Relaxed structures from a DFT study of interstitial O near the interface of SiO2 on Si3N4

They can include metastable forms and reference structures, such as a clean host or a free molecule. Learned potentials proposed many of the starting structures, and made any amorphous part.

A periodic cell (H22N162O151Si194, charge -1, net moment 1 μB), relaxed in HSE06:
529
Lattice="11.3 11.3 0 -11.3 11.3 0 0.0291 0.0511 25.4063" pbc="T T T"
O -4.993 10.144 0.147
O 6.306 10.141 0.131
Si 6.869 8.622 0.241
N 1.793 6.472 0.347
Si -4.432 8.623 0.252
Si -8.083 9.727 0.315
Si 3.221 9.724 0.302
O -0.811 10.589 0.337
O 10.501 10.582 0.321
O -2.284 5.898 0.36
N -0.579 7.869 0.437
O -2.298 17.212 0.363
N 1.795 17.774 0.357
N -0.58 19.166 0.436
Si -1.66 2.255 0.694
Si -1.669 13.555 0.705
O 5.001 5.916 0.787
N -7.104 8.368 0.818
N 4.195 8.364 0.812
O 5 17.222 0.794
O -0.211 2.951 0.945
N 1.678 9.268 0.867
O -0.22 14.254 0.946
N 1.679 20.564 0.886
Si 1.157 2.026 1.06
N -7.52 11.143 1.093
N 3.783 11.144 1.072
Si 1.15 13.332 1.065
Si -5.166 16.094 1.082
Si 6.132 16.099 1.086
N -2.991 3.1 1.291
Si 3.483 3.834 1.324
Si -5.789 10.908 1.291
Si 5.513 10.912 1.273
N -3.003 14.399 1.299
Si 3.482 15.137 1.331
Si -1.288 6.616 1.414
Si -1.289 17.915 1.415
N -5.031 12.336 1.625
N 6.275 12.34 1.605
O -8.738 13.843 1.673
O 2.557 13.848 1.675
N -6.208 14.812 1.721
N 5.093 14.815 1.721
N -4.672 7.961 1.835
N 6.631 7.963 1.826
N -2.036 12.178 1.842
N 9.269 12.173 1.819
Si -0.679 11.133 1.894
Si 10.625 11.128 1.88
N -0.093 5.511 2.007
Si 1.526 6.136 1.97
N -0.096 16.808 2.007
Si 1.524 17.435 1.979
Si -3.527 12.901 2.084
Si 7.78 12.9 2.069
N 0.683 0.881 2.209
N 0.673 12.19 2.216
N 2.715 4.962 2.332
N 2.718 16.267 2.341
N -4.182 5.283 2.43
Si -6.265 8.414 2.384
Si 5.037 8.419 2.373
N -4.186 16.583 2.428
Si 1.309 9.196 2.567
Si 1.306 20.489 2.583
Si -5.784 13.457 2.724
Si 5.523 13.454 2.713
Si -3.259 3.893 2.804
N -6.093 10.055 2.805
N 5.208 10.06 2.788
Si -3.264 15.196 2.812
N -2.147 7.114 2.896
H -1.023 9.057 2.946
N -0.312 9.773 2.857
Si -7.543 11.019 2.888
Si 3.758 11.026 2.869
N -2.148 18.404 2.899
N -0.315 21.073 2.851
Si -3.902 6.923 2.962
Si -3.902 18.222 2.952
H -1.028 20.36 2.954
N 1.48 7.546 3.072
N 1.473 18.841 3.091
N -4.23 13.85 3.414
N 7.079 13.844 3.402
Si -0.319 4.62 3.463
H 3.621 6.901 3.471
N -8.913 10.18 3.513
N 2.384 10.192 3.489
Si -0.319 15.911 3.46
H 3.622 18.187 3.476
N -6.994 12.565 3.632
N 4.31 12.566 3.61
N 0.875 3.419 3.736
N -1.808 3.85 3.742
N -6.895 7.483 3.693
N 4.41 7.489 3.685
N 0.878 14.72 3.734
N -1.807 15.138 3.741
Si 0.709 1.686 3.825
Si 2.379 4.233 3.842
Si 0.712 12.991 3.835
Si 2.382 15.533 3.849
H -1.566 1.882 4.122
H -1.572 13.143 4.125
N -0.834 1.264 4.437
Si -1.641 6.726 4.536
N -0.821 12.571 4.474
Si -1.647 18 4.535
N -0.137 6 4.641
N -4.477 7.384 4.581
N 6.83 7.37 4.574
N -0.14 17.283 4.644
N 2.413 5.66 4.721
Si 1.348 6.918 4.72
N 2.412 16.951 4.741
Si 1.344 18.203 4.739
N -9.341 12.431 4.897
N 1.973 12.439 4.884
N 3.431 3.518 4.986
N 3.443 14.817 4.975
N -2.862 5.567 5.101
Si -9.403 10.704 5.103
Si 1.907 10.716 5.088
Si -7.781 13.155 5.104
Si 3.538 13.157 5.096
N -2.87 16.839 5.105
Si -6.058 7.198 5.166
Si 5.247 7.204 5.156
H -3.889 13.757 5.19
H 7.424 13.763 5.187
Si -2.277 4.033 5.459
Si -2.27 15.309 5.464
N 0.36 10.415 5.702
N 0.332 21.692 5.668
N -2.031 7.786 5.847
Si -0.982 11.607 5.822
Si 10.29 11.583 5.767
N -2.033 19.052 5.848
Si -3.513 6.856 5.925
N 8.066 14.016 5.945
Si -3.517 18.132 5.92
Si 3.306 4.982 5.953
N 4.861 5.666 6.016
H 5.623 10.718 6.009
N -3.249 14.003 5.953
Si 3.317 16.264 5.963
N 4.868 16.96 6.017
N 1.868 7.692 6.201
N -8.237 10.119 6.245
N 3.098 10.132 6.193
N 1.865 18.961 6.231
N 8.939 10.645 6.255
N -2.361 10.691 6.292
H -0.48 5.034 6.391
H -5.761 10.662 6.413
H -0.457 16.287 6.386
N 5.082 8.283 6.536
N -6.236 8.269 6.556
N 4.22 12.807 6.636
N -1.147 4.324 6.665
N -7.141 12.821 6.682
N -1.136 15.591 6.667
Si -7.946 8.498 6.81
Si 3.372 8.524 6.782
Si 4.433 11.092 6.775
Si -1.983 9.091 6.904
Si -1.997 20.358 6.893
Si -7.031 11.117 6.969
N -0.571 0.833 7.302
N 2.277 5.151 7.359
N -4.301 6.542 7.392
Si 0.407 10.645 7.418
N -0.519 12.136 7.354
N 2.315 16.409 7.389
Si 5.792 16.544 7.429
Si -5.518 16.561 7.429
N -4.306 17.84 7.391
Si 0.351 21.921 7.379
Si -3.854 13.779 7.538
Si 7.451 13.769 7.528
N -5.261 14.83 7.633
N 6.046 14.821 7.616
Si 1.84 6.778 7.724
N 7.705 9.142 7.728
N -3.605 9.151 7.723
Si -3.335 10.886 7.747
Si 7.996 10.878 7.723
Si -4.969 8.123 7.85
Si 6.329 8.131 7.849
N 6.812 12.131 7.837
Si 1.859 18.037 7.757
N -0.515 9.282 7.948
N -4.529 12.159 7.906
N -0.534 20.559 7.947
N -9.679 11.497 8.142
Si -6.646 13.839 8.084
Si 4.66 13.801 8.109
Si -1.068 3.791 8.248
N 0.566 3.15 8.264
N 3.194 7.657 8.292
N 1.669 11.5 8.252
N 0.573 14.437 8.299
Si -1.048 15.069 8.258
N 3.185 18.955 8.332
Si 0.519 1.485 8.402
N 4.396 10.67 8.447
N -2.385 2.702 8.491
Si 0.535 12.775 8.509
N -2.404 14.011 8.492
Si 1.936 4.058 8.624
N -7.1 10.835 8.694
Si 1.976 15.293 8.658
N 4.901 5.519 8.852
N 0.581 6.929 8.908
N 3.201 14.214 8.903
N -8.059 14.377 8.876
N 4.912 16.808 8.855
N 0.601 18.217 8.936
N -2.471 11.155 9.196
N 8.877 11.155 9.171
Si 5.672 11.638 9.169
Si -5.658 11.668 9.232
Si 0.285 8.588 9.278
Si 2.819 10.757 9.282
Si 0.253 19.868 9.291
Si 4.307 6.999 9.435
Si -8.717 10.957 9.431
Si 4.323 18.288 9.447
N -5.67 8.134 9.462
N 5.635 8.113 9.465
N -1.099 4.857 9.592
Si -1.961 12.763 9.585
Si 9.399 12.75 9.569
N -1.056 16.128 9.605
H 5.255 16.219 9.606
H -6.027 16.256 9.606
N 5.139 13.132 9.653
N -6.23 13.156 9.704
N 1.786 9.445 9.8
N 1.695 20.828 9.86
N -0.219 1.257 9.96
N -0.321 12.567 9.998
H -1.944 4.828 10.142
H -1.921 16.192 10.118
N 1.684 4.831 10.154
Si 0.228 5.75 10.187
N 1.767 16.127 10.16
Si 0.289 16.999 10.205
N -4.873 10.645 10.303
N 6.473 10.63 10.267
Si -7.761 13.596 10.413
O 3.279 11.682 10.529
Si 3.486 13.428 10.501
Si -3.295 11.185 10.683
Si 8.043 11.17 10.658
N -8.903 12.281 10.668
Si -5.448 9.13 10.845
Si 5.888 9.128 10.831
N -0.361 8.746 10.858
N -0.383 19.941 10.882
N 3.842 6.5 11.023
H -2.486 7.141 10.993
N -2.964 12.892 10.963
N 8.438 12.866 10.966
N 3.902 17.793 11.038
H -2.481 18.289 11.041
Si 2.895 5.041 11.341
Si 3.012 16.281 11.335
Si 0.642 0.839 11.359
Si 1.203 9.316 11.408
N 1.924 13.251 11.364
Si 0.465 12.397 11.49
Si 1.178 20.482 11.459
N 3.897 14.833 11.638
Si -1.311 7.621 11.735
N -7.675 14.789 11.706
N -0.14 6.312 11.808
N -0.103 17.516 11.837
Si -1.304 18.793 11.763
O 7.072 8.737 11.909
O -4.268 8.759 11.935
N -6.84 9.159 11.917
N 4.504 9.16 11.904
N 8.717 10.746 12.21
N 0.951 10.807 12.177
Si -7.524 7.616 12.321
Si 3.753 7.657 12.3
N -10.37 10.652 12.261
N -2.656 10.807 12.253
N 2.041 8.093 12.386
N 2.048 19.295 12.405
Si -2.361 12.534 12.506
Si 9.087 12.455 12.469
N -0.511 1.579 12.58
N -0.711 12.999 12.667
O 2.203 5.472 12.761
O 2.287 16.699 12.755
Si 1.142 6.695 12.9
O -5.72 16.027 12.942
Si 1.187 17.872 12.922
Si 7.449 9.935 12.983
Si -3.901 9.96 13.01
N -5.262 11.066 13.045
N 6.108 11.067 13.018
O 5.709 16.047 12.988
Si 4.59 14.855 13.223
N -1.684 8.237 13.295
Si -6.719 10.222 13.319
Si 4.621 10.255 13.282
Si -6.828 14.851 13.251
N -1.68 19.427 13.308
H -1.123 9.059 13.493
O -8.073 11.087 13.527
O 3.275 11.125 13.503
H -1.107 20.239 13.511
O -6.017 13.52 13.604
O 5.444 13.557 13.632
N 4.636 7.053 13.744
Si 1.687 10.847 13.713
O 8.066 12.927 13.661
O -3.391 13.006 13.683
N -6.619 7.051 13.767
Si -9.634 10.718 13.79
Si -5.244 5.986 13.944
O -3.807 6.788 13.912
Si 6.532 12.445 13.947
Si -5.315 17.264 13.908
O -3.862 18.043 13.882
Si -4.892 12.454 13.972
Si 0.107 1.871 14.121
Si 0.042 13.284 14.149
O 1.168 3.076 14.187
O 1.08 14.508 14.254
O 0.806 6.968 14.475
Si -2.863 7.992 14.513
O 0.916 11.979 14.537
O 0.854 18.14 14.504
Si -2.889 19.224 14.499
O 3.555 3.784 14.614
N 7.587 9.432 14.632
O 1.427 9.538 14.623
O -10.39 11.855 14.618
O 3.588 15.034 14.565
N -3.745 9.47 14.658
O 1.453 20.703 14.673
N -6.47 9.544 14.909
N 4.871 9.559 14.869
O -1.053 2.152 15.187
Si 4.5 7.944 15.218
Si -6.787 7.915 15.25
O -1.099 13.496 15.252
O -5.125 16.473 15.321
Si 2.215 3.304 15.413
O -5.058 5.209 15.366
Si 1.491 8.132 15.396
Si 2.236 14.635 15.394
Si 1.517 19.296 15.445
O -4.973 11.841 15.485
O 6.432 11.824 15.459
Si -5.039 10.199 15.636
Si 6.303 10.19 15.607
O 3.008 7.732 15.771
O 3.04 18.929 15.819
O -2.188 19.036 15.942
O -2.155 7.813 15.954
O -8.896 13.189 16.241
O 2.41 13.208 16.216
O 5.58 7.403 16.331
O 1.501 4.376 16.446
O -5.688 7.428 16.366
O 1.564 15.7 16.489
Si -4.954 6.02 16.748
Si -4.999 17.284 16.707
Si -1.068 1.997 16.784
O -0.8 5.832 16.834
O 0.799 8.317 16.841
Si -1.048 13.295 16.839
O -0.823 17.062 16.842
O 0.823 19.517 16.882
Si -1.983 6.85 17.235
O 6.166 9.969 17.225
O 8.75 12.846 17.162
O -2.533 12.85 17.217
Si -2.017 18.077 17.227
O 0.081 0.988 17.279
O -5.14 9.976 17.252
Si 1.709 12.222 17.345
O 0.101 12.252 17.256
O -3.508 17.418 17.332
Si 0.187 4.681 17.386
O -3.466 6.186 17.368
Si -9.615 12.201 17.365
Si 0.231 15.974 17.414
O -0.757 3.39 17.499
O -9.349 10.576 17.474
O 1.997 10.602 17.476
O -0.662 14.65 17.592
O -5.843 16.427 17.745
O 5.506 16.458 17.783
Si 1.226 9.288 18.077
Si 1.216 20.543 18.087
O -6.61 14.089 18.382
O 4.712 14.11 18.384
Si 7.984 13.088 18.55
Si -5.457 10.774 18.629
Si 5.844 10.774 18.598
Si -3.328 13.097 18.584
O -4.024 14.559 18.61
O 7.3 14.556 18.61
O -1.652 18.807 18.645
O -1.606 7.562 18.655
O -0.181 9.744 18.749
O 4.396 11.478 18.749
O -4.465 12.01 18.738
O 6.848 12.002 18.709
O -9.029 12.865 18.725
O 2.285 12.899 18.704
Si -5.502 15.216 18.737
O -0.21 20.985 18.724
O -6.915 11.458 18.775
Si 5.829 15.223 18.752
O 0.574 5.078 18.889
O 0.595 16.438 18.906
Si -7.469 12.94 19.133
Si 3.844 12.958 19.12
O 2.091 8.403 19.161
O 2.096 19.705 19.193
Si -1.327 20.135 19.534
Si -1.297 8.887 19.551
O 9.062 12.789 19.708
O -2.72 9.605 19.795
O 8.56 9.571 19.771
O -2.26 12.813 19.752
O -5.251 9.839 19.943
O 6.036 9.839 19.916
O 3.827 6.576 20.205
O -5.571 15.933 20.176
O 5.755 15.922 20.2
O 3.843 17.871 20.214
Si 0.728 4.971 20.486
Si 2.49 7.481 20.453
Si 0.739 16.284 20.502
Si 2.51 18.777 20.478
O 1.832 3.814 20.72
O -7.384 13.414 20.674
O 3.917 13.415 20.667
O 1.834 15.116 20.722
Si 7.366 9.839 20.846
O 1.302 6.445 20.895
Si -3.92 9.848 20.871
O 1.324 17.747 20.939
O -0.701 20.038 21.043
Si 4.826 5.623 21.076
O -0.678 8.772 21.059
Si 4.841 16.916 21.087
Si 8.971 12.281 21.24
O -0.652 4.545 21.282
Si -2.338 12.299 21.279
O -0.646 15.854 21.29
Si 3.125 3.248 21.505
O -3.636 11.326 21.527
O 7.665 11.319 21.488
Si 3.128 14.547 21.504
O -1.064 11.377 21.643
O 10.236 11.35 21.613
O 2.85 8.465 21.7
O 2.88 19.761 21.723
O 3.981 4.55 21.955
O -5.51 6.538 21.988
O 5.781 6.539 21.976
O -4.025 8.707 22.016
O 7.258 8.708 22.002
O 8.965 13.698 22.029
O 3.986 15.846 21.958
O -2.344 13.717 22.065
Si -0.467 21.243 22.133
Si -0.459 9.971 22.157
O 1.116 10.278 22.394
O 1.11 21.55 22.367
Si -1.262 3.549 22.451
Si -1.255 14.862 22.464
O -8.645 13.767 22.812
O 2.658 13.766 22.813
Si -4.489 7.403 22.882
Si 6.803 7.402 22.871
O -0.017 2.688 22.993
Si -9.116 9.203 22.969
Si 2.181 9.203 22.962
O -0.012 13.992 22.995
O -3.211 6.485 23.283
O -3.219 17.782 23.272
O -1.17 9.461 23.51
O -1.17 20.746 23.495
Si 1.403 2.944 23.68
O -1.98 4.326 23.68
O 1.449 4.622 23.75
Si 1.407 14.246 23.683
O -1.96 15.645 23.696
O 1.272 8.14 23.789
O 1.452 15.924 23.755
O 1.276 19.444 23.801
O 3.674 6.544 24.011
O 3.673 17.849 24.018
O -8.088 9.828 24.069
O 3.225 9.81 24.056
Si -2.967 5.361 24.438
N -5.189 7.787 24.398
N 6.11 7.782 24.391
Si -2.969 16.669 24.437
Si 2.537 5.504 24.584
Si 2.538 16.807 24.591
H -1.75 1.83 24.725
H -1.763 13.123 24.739
O 1.498 1.889 24.905
O 1.496 13.194 24.911
O -4.376 4.766 25.022
O -4.374 16.062 25.018
Si -6.594 7.166 25.142
Si 4.706 7.162 25.137
Si -1.343 9.268 25.1
Si -1.34 20.562 25.087
O 3.35 4.236 25.182
O 3.352 15.54 25.189
Si 1.074 7.989 25.382
O -2.86 8.879 25.361
O 8.441 8.881 25.351
Si 1.076 19.29 25.393
